Relaxed structures: AlAs0.25Sb0.75/AlAs0.75Sb0.25 on AlAs0.5Sb0.5(110)

Each layer is strained to the substrate's lattice, and an alloy is one quasirandom cell.

Bulk AlAs0.25Sb0.75, strained in its (110) plane (16 Al, 4 As and 12 Sb atoms), relaxed in r2SCAN+rVV10:
32
Lattice="8.3651 0 0 0 11.83 0 0 0 8.6603" pbc="T T T"
As 2.073 4.391 1.111
Sb 6.288 4.396 1.104
Al 4.06 5.844 1.1
Al 0.117 5.867 1.084
As 2.064 10.356 1.1
Sb 6.293 10.379 1.099
Al 4.066 11.76 1.088
Al 0.111 0.019 1.183
Al 2.001 2.964 3.147
As 0.07 1.432 3.227
Sb 4.144 1.444 3.231
Al 6.394 2.827 3.239
Sb 0.058 7.407 3.225
Sb 4.119 7.406 3.226
Al 6.271 8.868 3.232
Al 2.088 9.063 3.247
Al 0.126 0.043 5.306
Sb 2.077 4.374 5.397
Sb 6.292 4.387 5.387
Al 4.162 5.936 5.4
Al 0.022 5.962 5.413
As 2.065 10.36 5.394
Sb 6.292 10.379 5.395
Al 4.052 11.787 5.405
Sb 0.055 1.42 7.59
Sb 4.125 1.434 7.594
Al 6.28 2.919 7.58
Sb 0.057 7.407 7.602
Sb 4.122 7.41 7.601
Al 6.286 8.896 7.592
Al 2.071 9.083 7.577
Al 2.081 3.059 7.691

Bulk AlAs0.75Sb0.25, strained in its (110) plane (16 Al, 12 As and 4 Sb atoms), relaxed in r2SCAN+rVV10:
32
Lattice="8.3651 0 0 0 11.83 0 0 0 8.0979" pbc="T T T"
Al 0.017 11.824 1.038
As 2.074 4.417 1.061
As 6.291 4.416 1.076
Al 0.003 5.841 1.128
Al 4.178 5.823 1.11
As 2.074 10.394 1.07
As 6.292 10.39 1.066
Al 4.169 11.739 1.121
As 0.015 1.465 3.023
As 4.164 1.464 3.019
Al 6.275 2.813 2.956
Al 2.084 2.897 3.028
As 0.017 7.436 3.012
As 4.165 7.429 3.013
Al 6.29 8.842 3.034
Al 2.075 8.86 3.018
Al 0.1 5.926 4.941
Al 4.183 11.761 4.947
Al 0.001 0.014 5.037
As 2.071 4.412 5.009
Sb 6.286 4.427 5.026
Al 4.076 5.905 4.958
As 2.074 10.392 5.003
As 6.292 10.392 5.002
As 0.024 1.457 7.103
Sb 4.17 1.467 7.097
Al 1.998 3.018 7.09
Sb 0.015 7.432 7.103
Sb 4.166 7.433 7.102
Al 6.274 9.033 7.082
Al 2.09 9.057 7.099
Al 6.38 2.935 7.194

A superlattice of the two layers (64 Al, 32 As and 32 Sb atoms), relaxed in r2SCAN:
128
Lattice="8.3651 0 0 0 11.83 0 0 0 33.5164" pbc="T T T"
Al 0.107 0.131 1.108
As 2.047 4.36 1.066
Al 4.06 5.802 1.117
Al 0.112 5.875 1.117
Sb 6.312 10.427 1.054
Al 4.063 11.786 1.123
Sb 6.307 4.373 1.161
As 2.038 10.423 1.16
Al 1.996 2.983 3.146
As 0.069 1.451 3.223
Sb 0.058 7.426 3.248
Sb 4.119 7.424 3.214
Al 6.277 8.9 3.198
Sb 4.145 1.467 3.266
Al 6.399 2.843 3.304
Al 2.081 9.091 3.277
Al 0.123 0.051 5.299
Sb 2.078 4.402 5.397
Sb 6.287 4.419 5.431
Al 0.02 5.986 5.438
Al 4.162 5.972 5.407
As 2.066 10.377 5.422
Sb 6.288 10.387 5.39
Al 4.052 11.804 5.43
Sb 0.053 1.438 7.586
Sb 4.126 1.454 7.615
Al 6.28 2.941 7.612
Sb 0.057 7.43 7.626
Sb 4.124 7.433 7.614
Al 6.287 8.92 7.606
Al 2.072 9.102 7.599
Al 2.08 3.079 7.696
Al 0.109 0.04 9.845
As 2.072 4.413 9.78
Sb 6.287 4.417 9.794
Al 0.116 5.889 9.767
Al 4.06 5.866 9.771
As 2.064 10.381 9.772
Sb 6.292 10.394 9.788
Al 4.066 11.781 9.769
Al 2 2.995 11.827
As 0.074 1.456 11.885
Sb 4.14 1.467 11.907
Al 6.395 2.84 11.92
Sb 0.065 7.429 11.908
Sb 4.113 7.427 11.898
Al 6.271 8.884 11.933
Al 2.088 9.094 11.918
Al 0.113 0.082 13.969
Sb 2.071 4.386 14.098
Sb 6.296 4.399 14.062
Al 4.171 5.944 14.063
Al 0.012 5.986 14.097
As 2.063 10.396 14.058
Sb 6.295 10.401 14.102
Al 4.063 11.82 14.085
Al 2.081 9.051 16.195
Sb 0.011 1.44 16.266
Sb 4.172 1.45 16.289
Al 6.278 3.034 16.321
Sb 0.014 7.424 16.292
Sb 4.167 7.424 16.254
Al 2.087 3.041 16.39
Al 6.28 8.994 16.362
As 6.268 4.44 18.348
As 2.095 10.333 18.326
As 2.095 4.448 18.421
Al 0.005 5.833 18.416
Al 4.175 5.855 18.411
As 6.269 10.339 18.43
Al 0.01 11.704 18.418
Al 4.172 11.714 18.41
Al 6.273 2.797 20.217
As 0.016 1.441 20.331
As 4.163 1.442 20.306
Al 2.088 2.876 20.343
As 0.016 7.418 20.311
As 4.165 7.413 20.339
Al 2.084 8.833 20.307
Al 6.281 8.809 20.381
Al 0.103 5.902 22.237
Al 4.183 11.744 22.244
As 2.068 4.384 22.326
Sb 6.289 4.397 22.305
Al 4.073 5.872 22.265
As 2.073 10.377 22.293
As 6.294 10.38 22.323
Al 0.001 0.002 22.353
As 0.025 1.438 24.422
Sb 4.168 1.448 24.398
Al 1.996 2.995 24.406
Sb 0.016 7.41 24.4
Sb 4.165 7.411 24.406
Al 2.09 9.039 24.397
Al 6.274 9.012 24.388
Al 6.382 2.914 24.487
As 2.074 4.396 26.47
As 6.292 4.394 26.469
Al 0.004 5.82 26.526
Al 4.178 5.802 26.515
As 2.074 10.372 26.477
As 6.292 10.372 26.459
Al 4.169 11.72 26.521
Al 0.016 11.803 26.452
As 0.012 1.443 28.442
As 4.168 1.441 28.424
Al 6.274 2.803 28.361
Al 2.086 2.868 28.43
As 0.012 7.414 28.412
As 4.169 7.407 28.422
Al 2.076 8.83 28.43
Al 6.289 8.824 28.416
Al 0.109 5.901 30.34
Al 4.174 11.73 30.35
As 2.074 4.4 30.394
Sb 6.282 4.414 30.441
Al 4.064 5.894 30.376
As 2.079 10.361 30.422
As 6.291 10.368 30.374
Al 0.017 11.802 30.448
Al 6.279 8.937 32.391
As 0.075 1.439 32.498
Sb 4.136 1.454 32.484
Al 6.396 2.823 32.544
Al 1.996 3.024 32.47
Sb 0.056 7.419 32.493
Sb 4.122 7.419 32.531
Al 2.081 9.088 32.564
